Relaxed structures: P42/nmc ZrO2(100) on Cmc21 Gd3GaO6(110)

2 cells of ZrO2(100) on 1 of Gd3GaO6(110), with [001] along [001]; the film is strained by +4.8% and −0.7% in the plane and −0.2% along its normal. The learned potential PET-MAD placed the film on the substrate, for up to three pairs of terminations. DFT then relaxed up to 6 Å on each side of the interface, with the rest of the substrate held and the rest of the film rigid, and the same atoms of each slab alone.

The interface (6 Ga, 18 Gd, 80 O and 22 Zr atoms), relaxed in r2SCAN+rVV10:
126
Lattice="5.4484 0 0 0 7.1407 0 0 0 53.76" pbc="T T F"
O 1.18 6.855 7.06
O 1.304 2.862 7.311
Gd 0.459 4.82 7.338
Ga 0.491 1.279 7.792
O 4.146 1.398 8.11
O 4.213 4.799 8.581
Gd 2.949 6.745 8.686
O 1.555 4.996 9.145
Gd 2.767 3.044 9.216
O 1.464 1.11 9.462
O 4.154 6.877 10.568
Gd 0.008 4.856 10.748
O 4.22 2.964 10.951
O 1.492 3.222 11.238
Gd 0.26 1.367 11.349
O 1.312 6.468 11.959
Ga 3.138 6.652 12.097
O 4.097 5.167 12.707
Gd 2.968 3.183 12.828
O 3.892 0.855 13.168
O 1.168 1.53 13.707
Gd 0.243 6.341 14.047
O 1.372 4.358 14.168
Ga 0.413 2.873 14.778
O 4.043 3.081 14.945
Gd 2.968 1.04 15.514
O 4.209 6.309 15.697
O 1.485 6.579 15.913
Gd 2.716 4.657 16.202
O 1.372 2.607 16.362
O 4.097 1.363 17.475
Gd 5.44 6.453 17.635
O 4.209 4.531 17.924
O 1.485 4.802 18.14
Gd 0.243 2.929 18.323
O 1.318 0.888 18.892
Ga 3.138 1.097 19.059
O 4.097 6.752 19.67
Gd 2.968 4.769 19.791
O 3.892 2.44 20.131
O 1.168 3.115 20.669
Gd 0.243 0.786 21.009
O 1.372 5.944 21.13
Ga 0.406 4.455 21.69
O 4.048 4.648 21.943
Gd 2.978 2.626 22.599
O 4.22 0.768 22.672
O 1.474 1.021 22.908
Gd 2.701 6.257 23.125
O 1.366 4.195 23.258
O 4.06 2.803 24.639
Gd 0.007 0.918 24.656
O 4.21 6.137 24.792
Gd 0.179 4.368 25.141
O 1.429 6.308 25.128
O 1.442 2.585 25.863
Ga 3.161 2.665 26.483
Gd 2.979 6.303 26.591
O 4.158 1.046 26.809
O 4.063 4.33 26.922
O 3.063 2.625 28.595
O 0.314 6.243 28.555
O 0.263 2.706 28.799
O 3.179 6.271 28.822
Zr 4.653 0.941 28.909
Zr 4.646 4.468 28.95
Zr 1.859 2.677 30.28
Zr 1.812 6.256 30.353
O 0.733 0.866 30.462
O 3.407 0.989 30.544
O 3.384 4.377 30.543
O 0.733 4.506 30.496
O 2.458 2.678 32.326
O 2.491 6.258 32.305
Zr 4.223 0.907 32.432
O 5.194 2.683 32.421
Zr 4.228 4.458 32.435
O 5.191 6.253 32.403
O 0.413 0.897 34.125
O 3.138 0.899 34.127
Zr 1.434 2.682 34.128
O 0.413 4.468 34.125
O 3.138 4.469 34.127
Zr 1.434 6.252 34.128
Zr 4.152 0.893 35.923
O 2.451 2.673 35.922
O 5.176 2.676 35.92
Zr 4.152 4.463 35.923
O 2.451 6.244 35.922
O 5.176 6.247 35.92
O 0.413 0.897 37.714
O 3.138 0.899 37.716
Zr 1.434 2.682 37.717
O 0.413 4.468 37.714
O 3.138 4.469 37.716
Zr 1.434 6.252 37.717
Zr 4.152 0.893 39.512
O 2.451 2.673 39.511
O 5.176 2.676 39.509
Zr 4.152 4.463 39.512
O 2.451 6.244 39.511
O 5.176 6.247 39.509
O 0.413 0.897 41.304
O 3.138 0.899 41.305
Zr 1.434 2.682 41.306
O 0.413 4.468 41.304
O 3.138 4.469 41.305
Zr 1.434 6.252 41.306
Zr 4.24 0.899 42.958
O 5.199 2.683 42.976
Zr 4.24 4.469 42.958
O 5.199 6.254 42.976
O 2.494 2.683 43.142
O 2.494 6.253 43.142
O 3.514 0.897 44.897
O 3.514 4.468 44.897
O 0.874 0.895 44.991
O 0.874 4.465 44.991
Zr 2.055 2.68 45.249
Zr 2.055 6.251 45.249
Zr 4.846 0.898 46.426
Zr 4.846 4.469 46.426
O 3.482 2.686 46.734
O 3.482 6.257 46.734
O 0.538 2.683 46.801
O 0.538 6.253 46.801

The strained slab of P42/nmc ZrO2(100) alone (44 O and 22 Zr atoms), relaxed in r2SCAN+rVV10:
66
Lattice="5.4484 0 0 0 7.1407 0 0 0 32" pbc="T T F"
O 0.524 2.673 6.925
O 0.524 6.244 6.925
O 3.46 2.674 6.996
O 3.46 6.243 6.996
Zr 4.82 0.888 7.295
Zr 4.819 4.459 7.295
Zr 2.024 2.674 8.473
Zr 2.024 6.244 8.473
O 0.82 0.888 8.742
O 0.82 4.459 8.742
O 3.462 0.888 8.812
O 3.462 4.459 8.812
O 2.462 2.674 10.571
O 2.462 6.244 10.571
O 5.163 2.673 10.732
O 5.163 6.243 10.732
Zr 4.208 0.887 10.75
Zr 4.208 4.457 10.751
O 0.382 0.888 12.406
O 3.107 0.889 12.408
Zr 1.403 2.672 12.409
O 0.382 4.458 12.406
O 3.107 4.46 12.408
Zr 1.403 6.242 12.409
Zr 4.121 0.883 14.204
O 2.42 2.663 14.203
O 5.145 2.667 14.201
Zr 4.121 4.453 14.204
O 2.42 6.234 14.203
O 5.145 6.237 14.201
O 0.382 0.888 15.996
O 3.107 0.889 15.997
Zr 1.403 2.672 15.998
O 0.382 4.458 15.996
O 3.107 4.46 15.997
Zr 1.403 6.242 15.998
Zr 4.121 0.883 17.794
O 2.42 2.663 17.792
O 5.145 2.667 17.79
Zr 4.121 4.453 17.794
O 2.42 6.234 17.792
O 5.145 6.237 17.79
O 0.382 0.888 19.585
O 3.107 0.889 19.587
Zr 1.403 2.672 19.587
O 0.382 4.458 19.585
O 3.107 4.46 19.587
Zr 1.403 6.242 19.587
Zr 4.209 0.889 21.239
Zr 4.209 4.46 21.239
O 5.168 2.674 21.257
O 5.168 6.244 21.257
O 2.463 2.673 21.423
O 2.463 6.243 21.423
O 3.483 0.888 23.178
O 3.483 4.458 23.178
O 0.844 0.885 23.273
O 0.844 4.456 23.273
Zr 2.024 2.671 23.53
Zr 2.024 6.241 23.53
Zr 4.815 0.888 24.707
Zr 4.815 4.459 24.707
O 3.451 2.677 25.016
O 3.451 6.247 25.016
O 0.507 2.673 25.082
O 0.507 6.244 25.082
